Relaxed point defects in Zr5ZnSb2 (I4/mcm)

Each is one defect in a periodic cell, named by the atoms that it adds and removes. Nearby atoms may have rearranged, and its site needn't be the most stable one. Unless it was free, the lattice is the bulk crystal's, which may come from another functional.

One Zr vacancy (Sb12Zn6Zr29, net moment 0.5 μB), relaxed in r2SCAN+rVV10:
47
Lattice="0 11.0753 0 5.5376 -5.5376 8.2844 22.1506 0 16.5688" pbc="T T T"
Sb 1.77 3.768 2.641
Zr 2.367 0.855 2.772
Zr 3.2 6.396 2.786
Zn 5.538 5.538 4.145
Zr 5.538 0 4.176
Zr 6.398 3.151 5.538
Zr 4.677 7.924 5.538
Sb 3.746 1.792 5.567
Sb 7.329 9.284 5.567
Zn 5.538 5.538 6.9
Zr 5.538 0 7.056
Zr 6.396 -3.2 8.26
Zr 8.738 -0.859 8.26
Zr 10.22 2.367 8.274
Zr 7.905 4.683 8.274
Sb 9.278 7.335 8.275
Sb 7.308 1.77 8.405
Zn 11.075 0 9.665
Zr 11.075 5.538 9.665
Zr 10.22 -2.367 11.056
Zr 13.413 -0.859 11.07
Zr 11.93 2.367 11.056
Sb 9.278 3.74 11.055
Zr 14.246 4.683 11.056
Sb 12.873 7.335 11.055
Zn 16.613 5.538 12.43
Sb 14.821 -1.792 13.763
Zr 13.462 0.86 13.792
Zr 15.753 3.151 13.792
Zr 14.226 6.398 13.822
Zr 17.473 7.924 13.792
Zr 16.613 0 15.154
Zn 16.613 5.538 15.185
Zr 18.951 6.396 16.545
Zr 21.292 8.738 16.545
Sb 18.411 -1.798 16.56
Zr 19.784 0.855 16.558
Zr 17.468 3.171 16.558
Sb 20.381 3.768 16.69
Zn 22.151 0 17.95
Sb 20.381 -3.768 19.21
Zr 23.009 -2.338 19.354
Zr 21.292 2.338 19.354
Zr 22.151 5.538 20.559
Sb 23.942 -3.746 22.047
Zr 24.537 -0.86 22.107
Zr 25.302 4.677 22.077

One Zn vacancy (Sb12Zn5Zr30), relaxed in r2SCAN+rVV10:
47
Lattice="0 11.0753 0 5.5376 -5.5376 8.2844 22.1506 0 16.5688" pbc="T T T"
Zr 2.351 0.824 2.741
Zr 3.158 6.387 2.765
Zn 5.538 5.538 4.142
Sb 3.726 1.81 5.523
Zr 6.381 3.159 5.544
Zr 4.694 7.916 5.544
Sb 7.349 9.265 5.523
Zr 5.538 0 6.905
Zn 5.538 5.538 6.862
Zr 6.363 -3.187 8.305
Zr 8.696 -0.849 8.28
Sb 7.355 1.807 8.287
Zr 10.225 2.379 8.28
Zr 7.888 4.714 8.305
Sb 9.269 7.356 8.286
Zn 11.075 0 9.665
Zr 11.075 5.538 9.665
Zr 10.225 -2.379 11.05
Zr 13.455 -0.849 11.05
Zr 11.926 2.379 11.05
Sb 9.269 3.719 11.044
Zr 14.262 4.714 11.025
Sb 12.881 7.356 11.044
Zr 11.075 5.538 12.425
Zn 16.613 5.538 12.469
Sb 14.802 -1.81 13.807
Zr 13.453 0.845 13.829
Sb 18.424 1.81 13.807
Zr 15.769 3.159 13.786
Zr 14.235 6.383 13.786
Zr 17.457 7.916 13.786
Zr 16.613 0 15.19
Zn 16.613 5.538 15.188
Sb 18.419 -1.819 16.57
Zr 19.8 0.824 16.589
Zr 17.463 3.158 16.565
Sb 20.333 3.73 16.571
Zr 18.993 6.387 16.565
Zr 21.326 8.724 16.589
Zr 22.151 5.538 17.95
Sb 20.333 -3.73 19.328
Zr 22.976 -2.351 19.31
Zr 21.326 2.351 19.31
Sb 23.968 3.73 19.328
Zr 22.151 5.538 20.71
Zr 24.529 -0.845 22.07
Zr 25.31 4.692 22.113

One Sb vacancy (Sb11Zn6Zr30, net moment 1.9 μB), relaxed in r2SCAN+rVV10:
47
Lattice="0 11.0753 0 5.5376 -5.5376 8.2844 22.1506 0 16.5688" pbc="T T T"
Zr 2.352 0.807 2.75
Zr 3.149 6.334 2.786
Zn 5.515 5.517 4.141
Zr 5.51 -0.026 4.166
Zr 6.333 3.151 5.496
Zr 4.668 7.9 5.53
Sb 7.323 9.228 5.521
Zr 5.705 0.169 6.94
Zn 5.512 5.526 6.912
Zr 6.374 -3.171 8.284
Zr 8.7 -0.885 8.284
Zr 10.059 2.273 8.284
Zr 7.809 4.523 8.284
Sb 9.229 7.276 8.284
Zn 11.062 -0.025 9.656
Zr 11.04 5.504 9.67
Zr 10.202 -2.414 11.032
Zr 13.437 -0.868 11.037
Sb 14.764 1.787 11.046
Zr 11.881 2.354 11.035
Sb 9.217 3.681 11.014
Zr 14.198 4.666 11.032
Sb 12.857 7.321 11.018
Zn 16.59 5.517 12.426
Sb 14.755 -1.857 13.837
Zr 13.427 0.807 13.817
Sb 18.394 1.783 13.834
Zr 15.739 3.124 13.819
Zr 14.225 6.334 13.781
Zr 17.419 7.891 13.817
Zr 16.578 -0.033 15.181
Zn 16.6 5.513 15.195
Sb 18.35 -1.845 16.568
Zr 19.762 0.864 16.568
Zr 17.475 3.151 16.568
Sb 20.415 3.804 16.568
Zr 18.977 6.376 16.568
Zr 21.264 8.701 16.568
Zn 22.124 -0.011 17.94
Zr 22.318 5.706 17.912
Zr 21.281 2.362 19.322
Sb 23.935 3.69 19.331
Zr 22.946 -2.386 19.355
Zr 22.123 5.511 20.686
Zr 24.512 -0.868 22.099
Sb 25.839 1.787 22.089
Zr 25.273 4.666 22.104
